Relaxed surfaces of MgTe2 (Pa-3)

Miller indices refer to the conventional cell with roughly a = 7.0 Å. A slab's termination, or an adsorbate's site, needn't be the most stable one. Unless it was free, the lattice is the bulk crystal's, which may come from another functional.

A (100) slab (8 Mg and 16 Te atoms), relaxed in r2SCAN:
24
Lattice="7.0847 0 0 0 7.0847 0 0 0 26.5429" pbc="T T F"
Te 2.743 0.914 7.05
Te 0.799 4.456 7.05
Mg 0.185 0.014 8.144
Mg 3.357 3.557 8.144
Te 6.277 2.787 8.585
Te 4.35 6.329 8.585
Te 2.717 2.686 10.762
Te 0.825 6.228 10.762
Mg 7.018 3.473 11.422
Mg 3.609 7.015 11.422
Te 6.298 0.753 12.324
Te 4.329 4.295 12.324
Te 2.756 0.753 14.218
Te 0.786 4.295 14.218
Mg 3.476 3.473 15.121
Mg 0.067 7.015 15.121
Te 6.26 2.686 15.781
Te 4.367 6.228 15.781
Te 2.734 2.787 17.958
Te 0.808 6.329 17.958
Mg 3.728 0.014 18.399
Mg 6.899 3.557 18.399
Te 6.285 0.914 19.493
Te 4.342 4.456 19.493

A (210) slab (16 Mg and 32 Te atoms), relaxed in r2SCAN:
48
Lattice="7.0847 0 0 0 15.8418 0 0 0 27.7072" pbc="T T F"
Te 4.508 1.918 7.167
Te 2.736 4.035 7.653
Te 2.419 8.088 7.838
Mg 0.234 2.605 7.961
Te 0.905 15.737 7.952
Mg 3.529 0.173 9.247
Mg 0.128 7.828 9.425
Te 4.261 7.553 9.857
Te 6.318 15.384 10.144
Te 4.403 11.617 10.203
Te 6.237 3.645 10.337
Mg 3.491 4.758 10.417
Mg 6.963 12.698 11.026
Te 2.736 13.68 10.989
Te 2.699 2.009 11.236
Te 0.785 5.715 11.166
Te 0.821 9.923 11.192
Mg 3.664 9.561 12.096
Mg 7.06 1.52 12.293
Te 4.312 1.214 13.334
Te 6.311 9.187 13.346
Te 4.317 5.25 13.388
Te 6.261 13.169 13.73
Mg 3.46 14.243 13.781
Mg 7.003 6.351 13.926
Te 2.719 7.426 13.977
Te 0.775 15.344 14.319
Te 0.769 3.539 14.373
Te 2.768 11.408 14.361
Mg 3.517 3.233 15.415
Mg 0.122 11.034 15.612
Te 6.241 2.744 16.471
Te 4.363 10.671 16.516
Te 4.327 14.88 16.541
Te 6.279 6.914 16.718
Mg 3.421 7.896 16.682
Mg 7.034 15.836 17.29
Te 2.695 1.107 17.37
Te 0.861 8.977 17.504
Te 2.775 5.21 17.564
Te 0.719 13.042 17.85
Mg 3.67 12.766 18.283
Mg 7.071 4.579 18.46
Mg 3.776 2.147 19.746
Te 4.447 4.857 19.755
Te 5.961 12.507 19.869
Te 6.279 0.717 20.054
Te 0.966 2.834 20.54

A (201) slab (16 Mg and 32 Te atoms), relaxed in r2SCAN with the first 17 atoms held:
48
Lattice="7.0847 0 0 0 15.8418 0 0 0 26.8367" pbc="T T F"
Te 0.798 1.227 11.199
Te 4.34 14.615 11.756
Te 2.744 10.576 11.913
Mg 3.542 1.584 12.269
Mg 0 9.505 12.269
Te 4.34 8.435 12.626
Te 2.744 4.396 12.783
Te 6.287 1.941 13.34
Te 0.798 13.744 13.497
Mg 0 4.753 13.854
Mg 3.542 12.673 13.854
Te 6.287 11.603 14.21
Te 0.798 7.564 14.367
Te 4.34 5.109 14.924
Te 2.744 1.071 15.081
Mg 0 0 15.438
Mg 3.542 7.921 15.438
Te 0.906 1.136 7.172
Te 6.215 14.912 7.742
Te 0.822 11.026 7.839
Mg 3.502 0.136 8.081
Te 3.973 8.226 8.129
Mg 6.545 8.741 8.482
Te 2.804 4.377 8.593
Mg 0.279 3.118 9.206
Mg 3.437 10.743 9.187
Te 4.432 2.338 9.497
Te 2.742 13.75 9.644
Te 6.269 11.484 10.057
Mg 3.668 6.448 10.444
Te 0.879 7.4 10.426
Mg 7.004 14.339 10.531
Te 6.302 5.264 10.955
Te 4.4 14.798 15.679
Te 2.723 10.776 16.056
Te 6.275 8.36 16.493
Te 0.738 3.996 16.569
Mg 6.877 11.17 16.925
Mg 3.382 3.347 17.103
Te 0.75 13.709 17.658
Mg 0.09 6.186 18.076
Te 7.024 1.579 18.178
Te 4.292 11.52 18.218
Te 2.784 7.315 18.324
Mg 3.561 14.416 18.319
Te 4.534 5.25 18.985
Te 2.574 1.291 19.103
Te 6.22 14.841 19.593

A (302) slab (24 Mg and 48 Te atoms), relaxed in r2SCAN:
72
Lattice="7.0847 0 0 0 25.5442 0 0 0 26.1096" pbc="T T F"
Te 0.926 19.728 7.824
Te 6.761 23.797 7.805
Te 2.778 1.057 7.888
Te 2.549 7.049 7.958
Te 0.784 13.28 8.1
Te 6.215 17.63 8.176
Mg 4.203 24.301 8.248
Te 4.347 4.944 8.251
Te 4.463 10.854 8.26
Mg 3.475 18.616 8.631
Mg 7.053 5.939 8.766
Mg 0.188 0.601 9.249
Te 7.08 10.516 9.192
Mg 3.478 13.347 9.418
Mg 7.08 21.743 9.807
Te 2.661 16.247 9.935
Te 0.836 3.544 9.985
Te 2.739 22.718 9.957
Te 4.414 1.264 10.143
Mg 3.682 8.67 10.095
Te 6.239 14.124 10.172
Te 4.456 20.598 10.351
Te 6.33 7.933 10.517
Mg 6.962 16.871 10.9
Mg 3.63 4.089 10.973
Te 0.766 19.525 11.822
Te 0.879 0.075 11.95
Te 2.714 6.707 12.031
Mg 6.791 11.821 11.973
Te 2.506 12.779 11.99
Te 4.232 16.85 12.141
Mg 3.636 24.54 12.089
Te 6.333 4.157 12.178
Te 6.361 23.401 12.317
Te 4.145 10.588 12.402
Mg 3.516 19.613 12.982
Mg 7.059 6.914 13.127
Te 0.603 15.939 13.707
Te 2.818 3.125 13.792
Te 2.791 22.37 13.931
Mg 0.094 1.987 14.021
Te 0.689 9.677 13.969
Te 6.049 13.748 14.12
Mg 3.249 14.706 14.136
Te 6.256 19.82 14.079
Te 4.421 0.907 14.159
Te 4.309 7.002 14.288
Mg 0.088 22.438 15.136
Mg 3.419 9.656 15.209
Te 2.788 18.593 15.593
Te 0.914 5.929 15.758
Te 2.696 12.402 15.938
Mg 0.139 17.856 16.014
Te 0.872 25.263 15.967
Te 4.379 22.983 16.124
Te 6.282 3.808 16.153
Te 6.203 10.279 16.175
Mg 3.538 4.784 16.303
Mg 7.021 13.18 16.691
Mg 3.73 0.381 16.861
Te 3.538 16.011 16.917
Mg 3.51 20.587 17.343
Mg 7.018 7.91 17.478
Te 0.921 15.673 17.849
Mg 0.66 2.226 17.862
Te 2.672 8.897 17.934
Te 0.804 21.583 17.858
Te 4.326 13.246 18.01
Te 6.092 19.478 18.152
Te 6.321 25.469 18.221
Te 3.219 2.729 18.305
Te 4.468 6.799 18.286
